Relaxed surfaces of HfTa2N4 (Cmcm)

Miller indices refer to the conventional cell with roughly a = 3.0 Å, b = 10.1 Å, c = 10.2 Å. A slab's termination, or an adsorbate's site, needn't be the most stable one. Unless it was free, the lattice is the bulk crystal's, which may come from another functional.

A (023) slab (12 Hf, 48 N and 24 Ta atoms), relaxed in r2SCAN:
84
Lattice="6.0304 0 0 1.5076 18.2426 0 0 0 23.4669" pbc="T T F"
N 1.507 14.987 7.819
N 3.019 17.931 7.849
N 6.026 17.93 7.849
N 3.017 2.541 8.142
N 6.029 2.551 8.119
N 3.011 5.514 8.476
N 6.035 5.517 8.474
Ta 6.03 0.716 8.698
N 3.02 8.402 8.729
N 6.026 8.402 8.732
Ta 2.971 16.088 8.698
Ta 6.074 16.086 8.697
Ta 3.015 0.717 8.758
Hf 1.507 3.808 8.914
Hf 4.524 3.82 8.913
Ta 1.508 6.897 8.917
Ta 4.523 6.902 8.93
N 2.991 11.503 9.026
N 6.054 11.503 9.027
Hf 1.508 13.31 9.084
Ta 1.508 9.944 9.153
Ta 4.522 9.895 9.154
Hf 4.523 12.956 9.627
N 3 14.411 10.024
N 6.045 14.412 10.024
N 1.509 16.976 9.975
N 4.521 16.967 9.996
N 4.541 1.237 10.269
N 1.489 1.253 10.263
N 3.018 3.906 10.663
N 6.028 3.911 10.661
N 1.507 6.605 10.845
N 4.524 6.622 10.858
N 1.508 9.396 11.15
N 4.523 9.451 11.151
Ta 2.954 10.995 11.326
Ta 6.092 10.996 11.327
Ta 3.014 1.97 11.547
Ta 6.031 1.954 11.545
Hf 3.024 17.085 11.569
Hf 6.021 17.091 11.565
N 1.508 12.514 11.733
N 4.523 12.514 11.733
Ta 1.507 4.831 11.922
Ta 4.524 4.815 11.92
Hf 3.024 7.937 11.902
Hf 6.021 7.942 11.897
Ta 2.953 14.031 12.14
Ta 6.092 14.033 12.141
N 1.507 15.632 12.317
N 4.523 15.577 12.316
N 3.014 0.163 12.609
N 6.031 0.18 12.622
N 1.51 2.874 12.806
N 4.52 2.879 12.804
N 2.997 5.548 13.198
N 6.049 5.532 13.204
N 3.001 10.616 13.443
N 6.045 10.616 13.443
N 1.507 8.052 13.492
N 4.525 8.061 13.471
Hf 4.523 12.071 13.84
Ta 1.507 15.083 14.314
Ta 4.523 15.133 14.312
Hf 1.507 11.717 14.383
N 2.991 13.525 14.44
N 6.055 13.524 14.44
Ta 4.522 18.126 14.537
Hf 3.014 2.965 14.554
Hf 6.031 2.977 14.553
Ta 1.507 18.13 14.55
Ta 4.523 6.068 14.709
N 3.019 16.626 14.735
N 6.025 16.625 14.738
Ta 1.508 6.069 14.769
Ta 2.971 8.941 14.77
Ta 6.075 8.939 14.768
N 1.503 1.268 14.993
N 4.527 1.271 14.991
N 1.509 4.234 15.348
N 4.521 4.244 15.325
N 3.02 7.098 15.618
N 6.026 7.096 15.618
N 1.508 10.041 15.648

A (023) slab with O added as an adsorbate (12 Hf, 48 N, 1 O and 24 Ta atoms), relaxed in r2SCAN with the first 49 atoms held:
85
Lattice="6.0304 0 0 1.5076 18.2426 0 0 0 23.4669" pbc="T T F"
N 1.507 14.987 6.569
N 3.019 17.931 6.599
N 6.026 17.93 6.599
N 3.017 2.541 6.892
N 6.029 2.551 6.869
N 3.011 5.514 7.226
N 6.035 5.517 7.224
Ta 6.03 0.716 7.448
Ta 2.971 16.088 7.448
Ta 6.074 16.086 7.447
Ta 3.015 0.717 7.508
N 3.02 8.402 7.479
N 6.026 8.402 7.482
Hf 1.507 3.808 7.664
Hf 4.524 3.82 7.663
Ta 1.508 6.897 7.667
Ta 4.523 6.902 7.68
N 2.991 11.503 7.776
N 6.054 11.503 7.777
Hf 1.508 13.31 7.834
Ta 1.508 9.944 7.903
Ta 4.522 9.895 7.904
Hf 4.523 12.956 8.377
N 1.509 16.976 8.725
N 4.521 16.967 8.746
N 3 14.411 8.774
N 6.045 14.412 8.774
N 4.541 1.237 9.019
N 1.489 1.253 9.013
N 3.018 3.906 9.413
N 6.028 3.911 9.411
N 1.507 6.605 9.595
N 4.524 6.622 9.608
N 1.508 9.396 9.9
N 4.523 9.451 9.901
Ta 2.954 10.995 10.076
Ta 6.092 10.996 10.077
Ta 3.014 1.97 10.297
Ta 6.031 1.954 10.295
Hf 3.024 17.085 10.319
Hf 6.021 17.091 10.315
N 1.508 12.514 10.483
N 4.523 12.514 10.483
Hf 6.021 7.942 10.647
Ta 1.507 4.831 10.672
Ta 4.524 4.815 10.67
Hf 3.024 7.937 10.652
Ta 2.953 14.031 10.89
Ta 6.092 14.033 10.891
N 1.507 15.629 11.065
N 4.523 15.583 11.061
N 3.015 0.165 11.358
N 6.032 0.179 11.37
N 1.51 2.879 11.549
N 4.52 2.881 11.549
N 3.016 5.538 11.951
N 6.03 5.525 11.955
N 3.022 10.622 12.179
N 6.024 10.622 12.179
N 1.507 8.055 12.266
N 4.524 8.064 12.251
Hf 4.523 12.084 12.587
Hf 1.508 11.741 13.058
Ta 1.507 15.094 13.063
Ta 4.523 15.138 13.055
N 2.991 13.535 13.199
N 6.055 13.534 13.199
Hf 3.013 2.988 13.299
Hf 6.029 2.997 13.301
Ta 1.508 18.141 13.299
Ta 4.523 18.138 13.287
Ta 1.508 6.09 13.51
Ta 4.522 6.09 13.502
N 3.02 16.635 13.479
N 6.027 16.634 13.48
Ta 3 8.986 13.559
Ta 6.046 8.985 13.558
N 1.504 1.279 13.738
N 4.527 1.28 13.738
N 1.508 4.248 14.087
N 4.521 4.25 14.086
N 1.508 10.07 14.35
N 3.014 7.088 14.37
N 6.031 7.087 14.37
O 4.523 9.799 14.477

A (130) slab (10 Hf, 40 N and 20 Ta atoms), relaxed in r2SCAN:
70
Lattice="6.7691 0 0 0 10.2229 0 0 0 25.8008" pbc="T T F"
N 3.905 7.667 7.289
Hf 1.841 7.667 7.825
N 0.012 6.295 8.02
N 0.012 9.04 8.02
Ta 4.711 6.089 8.282
Ta 4.711 9.246 8.282
N 2.684 5.367 8.355
N 2.684 9.967 8.355
Ta 0.861 0.532 8.756
N 5.355 1.077 8.762
N 5.355 4.034 8.762
Ta 0.861 4.579 8.756
N 1.492 2.556 9.001
Hf 3.869 2.556 9.09
N 1.886 7.667 9.824
Hf 6.505 7.667 9.88
N 4.774 6.329 10.319
N 4.774 9.005 10.319
Ta 2.725 5.88 10.484
Ta 2.725 9.454 10.484
N 0.673 0.004 10.635
N 0.673 5.107 10.635
Ta 5.43 0.899 10.822
Ta 5.43 4.213 10.822
N 3.377 1.205 11.001
N 3.377 3.907 11.001
Hf 1.7 2.556 11.358
N 6.345 2.556 11.543
Hf 4.502 7.667 12.127
N 6.725 7.667 12.069
Ta 0.667 5.823 12.621
N 2.753 6.349 12.608
N 2.753 8.985 12.608
Ta 0.667 9.512 12.621
N 5.48 0 12.9
N 5.48 5.111 12.9
Ta 3.523 0.711 13.18
N 1.437 1.238 13.193
N 1.437 3.874 13.193
Ta 3.523 4.4 13.18
N 4.234 2.556 13.732
Hf 6.458 2.556 13.673
N 4.614 7.667 14.258
Hf 2.49 7.667 14.443
N 0.814 6.316 14.8
N 0.814 9.018 14.8
Ta 5.529 6.01 14.979
Ta 5.529 9.324 14.979
N 3.517 5.115 15.166
N 3.517 10.219 15.166
Ta 1.466 0.768 15.317
Ta 1.466 4.343 15.317
N 6.186 1.218 15.482
N 6.186 3.894 15.482
Hf 4.455 2.556 15.921
N 2.304 2.556 15.976
Hf 0.321 7.667 16.711
N 2.698 7.667 16.799
Ta 3.329 5.644 17.045
N 5.604 6.189 17.039
N 5.604 9.145 17.039
Ta 3.329 9.691 17.045
N 1.506 0.256 17.446
N 1.506 4.856 17.446
Ta 6.249 0.977 17.518
Ta 6.249 4.134 17.518
N 4.178 1.183 17.781
N 4.178 3.928 17.781
Hf 2.35 2.556 17.976
N 0.286 2.556 18.512

A (023) slab (16 Hf, 64 N and 32 Ta atoms), relaxed in r2SCAN:
112
Lattice="6.0304 0 0 1.5076 18.2426 0 0 0 26.2892" pbc="T T F"
N 1.504 15.079 7.758
N 3.017 17.968 7.861
N 6.025 17.964 7.862
N 3.023 2.534 8.139
N 6.022 2.548 8.113
N 3.009 5.523 8.474
N 6.036 5.529 8.47
Ta 6.03 0.749 8.734
Ta 2.973 16.157 8.709
Ta 6.08 16.154 8.696
Ta 3.013 0.738 8.787
N 3.009 8.409 8.77
N 6.035 8.409 8.773
Hf 1.508 3.808 8.907
Hf 4.521 3.843 8.9
Ta 1.508 6.871 8.918
Ta 4.522 6.902 8.94
Hf 1.507 13.344 8.885
N 2.948 11.479 9.022
N 6.094 11.479 9.022
Ta 1.508 9.949 9.217
Ta 4.521 9.901 9.234
Hf 4.523 12.843 9.489
N 3.007 14.365 9.896
N 6.037 14.362 9.901
N 1.511 16.96 10.016
N 4.512 16.966 10.039
N 1.489 1.235 10.294
N 4.538 1.195 10.315
N 3.014 3.902 10.638
N 6.03 3.911 10.633
N 1.508 6.678 10.86
N 4.522 6.687 10.87
N 1.508 9.475 11.201
N 4.522 9.482 11.222
Ta 2.993 11.067 11.404
Ta 6.052 11.068 11.405
Ta 3.011 1.844 11.634
Ta 6.032 1.833 11.633
Hf 6.019 17.123 11.633
N 4.521 12.552 11.686
Hf 3.021 17.102 11.684
Ta 1.507 4.793 11.832
Ta 4.523 4.787 11.833
Hf 3.015 7.977 11.83
Hf 6.031 7.977 11.83
N 1.508 12.516 11.781
Ta 2.981 13.973 11.874
Ta 6.062 13.968 11.879
N 1.498 15.508 12.264
N 4.523 15.472 12.273
N 3.017 0.174 12.678
N 6.028 0.178 12.679
N 1.509 2.88 12.836
N 4.52 2.88 12.828
N 3.015 5.485 13.142
N 6.031 5.472 13.147
N 1.506 8.076 13.454
N 4.525 8.076 13.461
N 3.018 10.778 13.61
N 6.028 10.782 13.612
N 3.025 13.69 14.025
N 6.03 13.727 14.016
Ta 1.542 15.226 14.415
Ta 4.491 15.23 14.41
Hf 3.015 2.979 14.459
Hf 6.031 2.98 14.459
Ta 1.509 6.163 14.458
Ta 4.522 6.169 14.457
N 3.014 16.683 14.508
Hf 1.502 12.097 14.606
N 6.032 16.647 14.603
Ta 3.014 9.123 14.656
Ta 6.035 9.112 14.655
Hf 4.535 12.076 14.657
Ta 1.53 18.132 14.886
Ta 4.501 18.13 14.884
N 1.507 1.482 15.088
N 4.524 1.474 15.067
N 1.507 4.278 15.429
N 4.523 4.269 15.419
N 3.015 7.045 15.656
N 6.031 7.054 15.651
N 1.526 9.721 15.995
N 4.507 9.761 15.974
N 6.042 12.233 16.25
N 3.011 12.238 16.273
N 1.516 14.834 16.393
N 4.516 14.837 16.388
Hf 6.03 16.355 16.8
Ta 1.508 1.008 17.072
Ta 4.525 1.056 17.055
Ta 4.524 4.054 17.349
N 1.575 17.72 17.267
N 4.459 17.72 17.268
Ta 1.507 4.085 17.371
Hf 1.507 7.148 17.382
Hf 4.524 7.113 17.389
Hf 3.016 15.855 17.404
N 3.01 2.547 17.516
N 6.036 2.547 17.519
Ta 6.033 10.218 17.502
Ta 3.016 10.207 17.555
Ta 1.55 13.042 17.58
Ta 4.473 13.045 17.593
N 3.01 5.427 17.819
N 6.037 5.433 17.815
N 6.023 8.422 18.15
N 3.023 8.409 18.176
N 1.505 11.231 18.428
N 4.528 11.235 18.428
N 3.019 14.12 18.531

A (001) slab (8 Hf, 32 N and 16 Ta atoms), relaxed in r2SCAN with the first 32 atoms held:
56
Lattice="3.0152 0 0 0 10.0727 0 0 0 35.4458" pbc="T T F"
N 1.508 0.311 12.611
Hf 1.508 3.768 12.611
N 0 5.348 12.611
Hf 0 8.804 12.611
N 0 2.765 13.946
N 1.508 7.802 13.946
Ta 1.508 1.291 14.422
Ta 0 6.327 14.422
N 0 0 15.167
N 1.508 5.036 15.167
Ta 0 3.745 15.913
Ta 1.508 8.782 15.913
N 1.508 2.271 16.389
N 0 7.307 16.389
Hf 0 1.269 17.723
N 0 4.725 17.723
Hf 1.508 6.305 17.723
N 1.508 9.761 17.723
N 1.508 2.271 19.057
N 0 7.307 19.057
Ta 0 3.745 19.533
Ta 1.508 8.782 19.533
N 0 0 20.279
N 1.508 5.036 20.279
Ta 1.508 1.291 21.024
Ta 0 6.327 21.024
N 0 2.765 21.5
N 1.508 7.802 21.5
N 1.508 0.311 22.834
Hf 1.508 3.768 22.834
N 0 5.348 22.834
Hf 0 8.804 22.834
N 1.508 9.628 7.548
Hf 0 0.882 8.042
N 1.508 2.415 8.49
N 0 7.268 8.949
Ta 1.508 8.541 9.16
Ta 0 3.519 9.535
N 0 9.972 9.966
N 1.508 4.914 10.126
Ta 1.508 1.341 10.69
Ta 0 6.264 10.734
N 1.508 7.719 11.289
N 0 2.737 11.389
N 1.508 7.773 24.057
N 0 2.682 24.157
Ta 1.508 1.228 24.712
Ta 0 6.378 24.756
N 0 9.951 25.32
N 1.508 4.936 25.48
Ta 1.508 8.555 25.911
Ta 0 3.505 26.286
N 1.508 2.232 26.497
N 0 7.451 26.956
Hf 1.508 5.919 27.404
N 0 4.591 27.898

A (134) slab (14 Hf, 56 N and 28 Ta atoms), relaxed in r2SCAN with the first 34 atoms held:
98
Lattice="6.7691 0 0 1.2894 13.6026 0 0 0 27.2138" pbc="T T F"
N 6.726 13.305 11.413
Ta 0.772 0.15 11.624
N 2.74 0.882 11.921
N 6.769 7.683 11.921
Ta 4.708 1.613 12.218
N 6.812 2.061 12.429
N 2.057 5.546 12.504
Ta 4.801 8.072 12.608
Hf 2.958 10.524 12.558
N 7.545 10.481 12.608
N 3.979 3.405 12.92
Ta 6.722 5.814 12.92
Hf 1.796 3.361 12.97
N 2.697 8.34 13.024
N 4.712 11.825 13.099
Ta 6.816 12.273 13.31
N 4.754 6.203 13.607
N 2.015 13.004 13.607
Ta 2.693 0.133 13.904
N 4.797 0.581 14.115
N 6.812 4.066 14.19
Hf 0.944 9.044 14.244
Ta 2.787 6.592 14.294
N 5.53 9.001 14.294
N 1.964 1.925 14.606
Ta 4.708 4.334 14.606
Hf 6.55 1.882 14.656
N 0.682 6.86 14.71
N 2.697 10.345 14.785
Ta 4.801 10.793 14.996
N 2.74 4.723 15.293
N 6.769 11.524 15.293
Ta 1.968 12.256 15.59
N 4.072 12.703 15.801
N 5.536 1.439 7.56
Ta 3.771 12.252 7.814
Hf 0.712 2.051 7.863
N 1.893 12.565 7.895
N 2.785 2.653 8.026
Ta 4.758 3.037 8.435
N 6.726 4.035 8.406
N 3.83 10.394 8.387
Ta 2.055 4.435 9.009
Hf 7.019 13.446 8.956
N 4.08 4.958 9.118
N 4.759 13.329 9.115
N 5.895 8.194 9.248
Hf 6.026 5.942 9.423
Ta 2.044 11.054 9.422
N 1.402 6.267 9.534
N 0.632 0.99 9.67
Ta 4.08 8.831 9.652
N 6.765 11.25 9.685
Ta 2.668 1.617 9.974
N 2.027 9.13 10.212
N 4.764 2.319 10.264
Ta 6.886 2.985 10.463
Ta 6.787 9.394 10.639
N 2.181 3.585 10.796
Hf 5.077 11.995 10.81
N 3.993 7.058 10.899
N 2.822 11.939 10.95
Ta 1.903 7.235 11.112
N 6.063 4.914 11.234
Hf 3.894 4.906 11.335
N 4.712 9.8 11.271
N 4.797 2.606 15.943
Hf 5.615 7.5 15.879
N 3.446 7.492 15.98
Ta 0.836 5.171 16.101
N 6.687 0.467 16.264
N 5.516 5.348 16.314
Hf 4.432 0.411 16.404
N 7.328 8.821 16.418
Ta 2.722 3.012 16.575
Ta 2.623 9.421 16.75
N 4.745 10.087 16.95
N 0.713 3.276 17.002
Ta 6.84 10.789 17.24
N 2.744 1.156 17.529
N 2.107 11.416 17.543
Ta 5.429 3.575 17.562
N 1.338 6.139 17.68
Ta 0.696 1.352 17.792
Hf 3.483 6.464 17.791
N 3.614 4.212 17.965
N 5.429 7.448 18.096
N 6.039 12.68 18.098
Ta 7.454 7.971 18.205
Hf 3.779 12.563 18.258
N 5.679 2.012 18.827
N 2.783 8.371 18.808
Ta 4.751 9.369 18.778
N 6.724 9.753 19.188
N 2.137 13.444 19.319
Ta 5.738 0.154 19.4
Hf 2.028 10.355 19.351
N 3.973 10.967 19.654

A (132) slab (10 Hf, 40 N and 20 Ta atoms), relaxed in r2SCAN with the first 22 atoms held:
70
Lattice="6.7691 0 0 -2.7399 11.1642 0 0 0 24.9233" pbc="T T F"
N 1.964 4.683 10.598
Hf -0.219 4.657 10.658
Ta 0.772 8.136 10.944
N -1.332 8.517 11.261
N 4.797 5.697 11.608
Ta 2.693 6.078 11.925
Hf 3.684 9.557 12.211
N 1.501 9.531 12.271
N -1.332 10.961 12.333
Ta 3.512 0.287 12.399
N 5.48 1.074 12.462
Ta 0.678 1.861 12.524
N 0.725 6.656 12.462
N 2.783 2.352 12.59
N -0.05 3.782 12.652
Hf 4.536 3.755 12.713
Ta -1.243 7.235 12.999
N 3.422 7.616 13.315
N 2.783 4.795 13.663
Ta 0.678 5.176 13.979
N -0.514 8.629 14.325
Hf 1.669 8.656 14.265
N 1.883 7.259 7.733
N 1.307 9.883 7.895
N 1.464 0.374 8.107
Hf 3.505 0.675 8.131
Ta 0.205 8.225 8.178
N 5.439 1.674 8.286
N 2.704 2.991 8.262
Ta 0.753 2.152 8.458
N -0.013 4.144 8.453
N -1.888 8.546 8.479
Ta 4.706 3.645 8.557
Hf 1.843 5.372 8.569
N 4.057 5.514 8.589
Ta 2.848 8.877 8.787
N 0.011 6.61 9.603
Ta 4.705 6.906 9.789
Hf -1.237 10.331 9.904
N 3.414 10.405 10.138
N 3.403 0.605 10.211
Ta 5.5 1.115 10.372
N 0.672 2.039 10.437
Ta 2.715 2.766 10.494
N 4.771 3.275 10.542
N 2.798 7.605 10.455
N 3.449 10.037 14.381
Ta -1.265 10.546 14.429
N 3.519 0.11 14.486
N -1.348 5.708 14.468
Ta 5.459 1.033 14.551
N 0.788 1.544 14.712
N 4.805 2.908 14.786
Hf 2.687 2.982 15.02
Ta 3.515 6.407 15.135
N 1.44 6.702 15.32
Ta 5.372 4.435 16.137
N 4.163 7.798 16.335
N 3.338 4.767 16.444
Hf -0.393 7.941 16.354
Ta 3.514 9.667 16.366
N 1.463 9.169 16.47
Ta 0.698 11.161 16.466
N 5.52 0.474 16.637
Ta 1.245 5.088 16.745
N -1.253 10.322 16.661
Hf 0.685 1.474 16.793
N 2.726 1.774 16.816
N 0.144 3.43 17.028
N -0.432 6.054 17.19

A (131) slab (10 Hf, 40 N and 20 Ta atoms), relaxed in r2SCAN with the first 27 atoms held:
70
Lattice="6.7691 0 0 2.0146 10.4662 0 0 0 25.8534" pbc="T T F"
N 7.494 8.543 11.131
Ta 5.527 9.215 11.544
N 3.422 9.651 11.78
Hf 4.536 5.747 11.947
N 6.719 5.761 11.882
Ta 7.447 3.853 12.134
N 2.783 4.347 12.102
N 5.48 3.069 12.227
Ta 3.512 2.285 12.32
N 1.408 1.791 12.352
Hf 6.424 0.391 12.507
N 4.241 0.377 12.572
N 2.783 6.954 12.674
Ta 7.447 7.389 12.91
N 5.48 8.062 13.323
Ta 3.512 8.735 13.736
N 8.177 9.17 13.971
Hf 2.521 5.266 14.138
N 4.704 5.281 14.074
Ta 5.433 3.372 14.325
N 0.768 3.866 14.294
N 3.465 2.588 14.418
N 6.162 1.311 14.543
Ta 1.497 1.805 14.512
Hf 6.424 10.377 14.698
N 4.241 10.362 14.763
N 7.537 6.473 14.866
N 3.995 6.8 7.397
N 2.703 4.136 7.553
N 6.766 5.316 7.728
Hf 2.011 6.089 7.66
Ta 4.769 4.888 7.942
N 1.508 1.513 8.028
N 5.493 2.8 7.993
Hf 3.449 2.223 8.114
Ta 0.693 3.345 8.099
N 6.753 7.994 8.331
Ta 4.692 8.201 8.586
N 2.809 9.17 9.008
Ta 7.529 9.452 9.367
N 5.477 10.049 9.553
N 1.992 6.28 9.686
Hf 6.605 6.292 9.757
Hf 1.574 0.57 9.868
Ta 2.778 4.305 9.91
N 4.819 4.896 9.938
N 0.707 3.619 10.054
N 3.445 2.216 10.207
Ta 5.554 2.652 10.171
N 6.193 0.827 10.327
N 4.796 7.44 10.483
Ta 2.735 7.871 10.688
Ta 5.497 6.839 15.027
N 3.461 7.543 15.507
Ta 8.307 8.399 16.025
N 6.156 8.724 16.128
Hf 7.222 4.806 16.326
Ta 3.361 2.785 16.403
N 5.59 3.325 16.442
N 2.725 4.764 16.502
Ta 6.291 1.397 16.556
N 4.188 0.896 16.734
N 1.522 1.978 16.741
N 2.179 9.964 16.934
Hf 4.353 10.061 16.881
N 5.522 5.996 17.019
Ta 3.321 6.682 17.273
N 1.413 7.051 17.758
Ta 6.2 7.598 17.768
N 4.383 8.252 18.223

A (112) slab (10 Hf, 40 N and 20 Ta atoms), relaxed in r2SCAN with the first 22 atoms held:
70
Lattice="5.2572 0 0 1.7293 11.7423 0 0 0 27.6418" pbc="T T F"
Ta 1.859 0.43 11.874
Hf 2.313 4.012 12.247
Ta 5.197 5.937 12.519
N 1.743 11.256 12.53
N 0.92 2.281 12.597
Ta 2.723 7.6 12.608
Hf 5.608 9.525 12.88
Ta 4.332 1.364 13.253
N 6.136 7.511 13.731
N 3.662 9.037 13.743
N 2.663 0.187 13.821
N 3.528 6.058 13.821
N 3.394 3.078 13.899
N 0.92 4.604 13.91
Ta 2.723 10.751 14.389
Hf 1.448 2.591 14.762
Ta 4.332 4.516 15.034
N 6.136 9.835 15.044
N 5.312 0.86 15.112
Ta 1.859 6.178 15.123
Hf 4.743 8.104 15.395
Ta 5.197 11.685 15.767
N 1.64 2.431 7.642
Ta 4.393 10.466 7.877
Hf 0.268 0.929 8.062
Ta 0.651 4.026 8.47
N 4.417 2.794 8.628
N 2.633 10.534 8.639
N 3.597 0.158 8.705
N 5.261 8.962 8.741
N 5.204 5.868 8.807
N 2.588 7.427 9.044
Ta 2.713 2.006 9.282
Ta 6.014 7.439 9.724
Hf 3.38 5.718 9.944
Ta 3.474 8.991 9.99
N 0.849 0.942 10.089
N 1.912 3.832 10.053
Hf 6.442 10.828 10.305
Ta 5.208 2.785 10.748
N 4.366 7.386 11.198
N 1.683 8.893 11.236
N 3.459 1.714 11.313
N 4.478 10.45 11.253
N 4.292 4.505 11.476
N 1.76 6.053 11.484
N 5.295 6.062 16.158
N 2.764 7.611 16.166
N 3.596 10.402 16.329
N 2.578 1.666 16.388
N 5.372 3.222 16.406
N 2.689 4.73 16.444
Ta 1.847 9.331 16.894
Hf 0.614 1.287 17.337
N 5.144 8.283 17.589
N 6.206 11.174 17.552
Ta 3.582 3.124 17.652
Hf 3.676 6.398 17.698
Ta 1.042 4.677 17.918
Ta 4.342 10.11 18.36
N 4.467 4.688 18.598
N 1.851 6.248 18.835
N 1.73 0.215 18.937
N 1.794 3.154 18.901
N 4.423 1.582 19.003
N 2.639 9.322 19.013
Ta 6.404 8.09 19.171
Hf 6.788 11.186 19.58
Ta 2.663 1.649 19.765
N 5.416 9.685 19.999

A (150) slab (14 Hf, 56 N and 28 Ta atoms), relaxed in r2SCAN:
98
Lattice="9.0657 0 0 0 10.2229 0 0 0 27.16" pbc="T T F"
N 3.25 6.244 7.535
N 3.25 9.09 7.535
Hf 4.889 7.667 7.706
N 7.049 7.667 7.765
Ta 3.908 0.44 8.457
Ta 3.908 4.671 8.457
N 5.7 5.334 8.559
N 5.7 10.001 8.559
N 4.3 2.556 8.691
Ta 7.578 6.109 8.919
Hf 2.249 7.667 8.894
Ta 7.578 9.225 8.919
N 0.55 6.259 9.179
N 0.55 9.076 9.179
N 8.039 1.13 9.542
N 8.039 3.981 9.542
Hf 6.41 2.556 9.561
N 4.373 7.667 9.669
Ta 0.862 0.664 10.103
Ta 0.862 4.448 10.103
N 3.103 0.118 10.241
N 3.103 4.993 10.241
N 1.594 2.556 10.601
Ta 5.082 5.967 10.602
Ta 5.082 9.367 10.602
N 7.131 6.366 10.886
Hf 9.015 7.667 10.905
N 7.131 8.968 10.886
Hf 3.747 2.556 11.082
N 5.6 1.217 11.2
N 5.6 3.895 11.2
N 2.091 7.667 11.202
Ta 7.641 0.74 11.669
Ta 7.641 4.371 11.669
N 0.575 5.241 11.911
N 0.575 10.094 11.911
Ta 2.612 5.9 12.135
Ta 2.612 9.434 12.135
N 8.21 2.556 12.392
Hf 6.439 7.667 12.588
N 4.616 6.33 12.657
N 4.616 9.005 12.657
N 3.062 1.219 12.899
Hf 1.293 2.556 12.855
N 3.062 3.893 12.899
N 8.544 7.667 12.994
Ta 5.117 0.868 13.232
Ta 5.117 4.244 13.232
N 7.14 0 13.58
N 7.14 5.111 13.58
Ta 0.097 5.979 13.928
Ta 0.097 9.355 13.928
N 5.736 2.556 14.166
N 2.153 6.33 14.261
Hf 3.921 7.667 14.305
N 2.153 9.004 14.261
N 0.599 1.218 14.503
N 0.599 3.893 14.503
Hf 7.841 2.556 14.572
N 6.07 7.667 14.768
Ta 2.603 0.789 15.025
Ta 2.603 4.323 15.025
N 4.64 0.129 15.249
N 4.64 4.982 15.249
Ta 6.639 5.852 15.491
Ta 6.639 9.483 15.491
N 3.124 2.556 15.958
N 8.681 6.328 15.96
N 8.681 9.006 15.96
Hf 1.467 7.667 16.078
N 7.149 1.254 16.275
Hf 5.265 2.556 16.255
N 7.149 3.857 16.275
Ta 0.132 0.856 16.558
Ta 0.132 4.255 16.558
N 3.62 7.667 16.559
N 2.111 5.23 16.919
N 2.111 10.105 16.919
Ta 4.352 5.775 17.057
Ta 4.352 9.559 17.057
N 0.842 2.556 17.491
N 6.241 6.242 17.618
Hf 7.87 7.667 17.599
N 6.241 9.093 17.618
N 4.664 1.147 17.981
N 4.664 3.964 17.981
Ta 6.702 0.998 18.241
Ta 6.702 4.114 18.241
Hf 2.965 2.556 18.266
N 0.915 7.667 18.469
N 8.581 0.222 18.601
N 8.581 4.889 18.601
Ta 1.306 5.551 18.703
Ta 1.306 9.783 18.703
N 7.232 2.556 19.395
Hf 0.326 2.556 19.454
N 1.965 1.133 19.625
N 1.965 3.979 19.625

A (111) slab (16 Hf, 64 N and 32 Ta atoms), relaxed in r2SCAN with the first 42 atoms held:
112
Lattice="5.2572 0 0 1.7293 21.2463 0 0 0 26.1189" pbc="T T F"
N 5.123 6.961 11.061
N 5.988 17.584 11.061
Hf 0.351 1.575 11.325
Hf 1.215 12.198 11.325
Ta 3.588 10.263 11.516
Ta 4.453 20.886 11.516
N 4.392 4.133 11.67
N 5.257 14.757 11.67
Ta 0.804 8.627 11.823
Ta 1.669 19.25 11.823
Hf 3.177 6.692 12.014
Hf 4.042 17.315 12.014
N 3.662 1.306 12.279
N 4.527 11.929 12.279
Ta 2.723 3.124 12.5
Ta 3.588 13.747 12.5
N 1.743 10.443 12.628
N 2.608 21.066 12.628
N 1.785 5.093 12.765
N 2.649 15.716 12.765
N 4.392 9.052 13.059
N 5.257 19.675 13.059
N 0.879 2.388 13.354
N 1.743 13.011 13.354
N 1.785 7.661 13.49
N 2.649 18.284 13.49
Ta 5.197 4.358 13.618
Ta 6.062 14.981 13.618
N 4.258 6.176 13.84
N 5.123 16.799 13.84
Hf 4.743 0.79 14.104
Hf 5.608 11.413 14.104
Ta 2.723 9.478 14.296
Ta 3.588 20.101 14.296
N 3.528 3.348 14.449
N 4.392 13.971 14.449
Ta 5.197 7.841 14.603
Ta 6.062 18.465 14.603
Hf 2.313 5.906 14.794
Hf 3.177 16.53 14.794
N 2.797 0.52 15.058
N 3.662 11.143 15.058
N 0.184 0.347 7.698
N 3.375 14.612 7.939
N 2.276 3.865 7.961
N 4.435 20 7.976
N 3.573 9.233 8.074
N 0.978 7.65 8.212
N 1.839 18.305 8.227
Ta 1.492 5.65 8.324
Ta 2.447 16.397 8.352
Hf 1.181 2.095 8.532
Ta 3.75 0.345 8.721
Hf 1.955 13.244 8.698
N 4.921 5.236 8.827
N 6.159 15.294 8.809
Ta 2.716 20.071 8.752
Ta 1.852 9.236 8.942
Ta 4.431 10.83 8.921
Hf 4.341 7.436 9.187
Hf 5.296 18.522 9.333
N 4.549 2.178 9.476
N 5.296 12.668 9.462
Ta 3.544 3.913 9.621
Ta 4.505 14.54 9.606
N 2.602 11.302 9.808
N 1.782 0.601 9.938
N 2.605 5.892 9.991
N 3.567 16.487 9.988
N 5.308 9.714 10.25
N 6.122 20.378 10.203
N 1.754 3.16 10.606
N 2.608 13.792 10.616
N 2.645 8.461 10.725
N 3.519 19.112 10.718
Ta 0.765 5.102 10.882
Ta 1.652 15.793 10.876
Ta 1.898 2.379 15.237
Ta 2.741 12.935 15.243
N 0.873 9.616 15.401
N 1.747 20.266 15.394
N 0.909 4.321 15.513
N 1.785 14.936 15.503
N 3.528 8.35 15.916
N 4.342 19.013 15.869
N 5.316 1.59 16.128
N 6.083 12.241 16.131
N 0.881 6.881 16.181
N 1.79 17.426 16.311
Ta 4.376 3.568 16.498
Ta 5.145 14.187 16.513
N 3.371 5.304 16.643
N 4.354 16.06 16.657
Hf 4.353 10.206 16.786
Hf 3.579 0.045 16.932
Ta 5.218 17.897 17.198
Ta 2.54 19.492 17.177
N 3 2.245 17.292
N 3.491 13.434 17.31
Ta 4.17 7.136 17.398
Ta 1.677 8.656 17.367
Hf 2.437 15.484 17.421
Hf 1.482 5.387 17.587
Ta 1.171 1.832 17.795
Ta 1.946 12.33 17.766
N 2.553 10.423 17.892
N 3.414 21.078 17.907
N 6.076 19.495 18.045
N 5.215 8.727 18.143
N 0.387 3.616 18.158
N 6.275 14.116 18.179
N 2.48 7.134 18.421
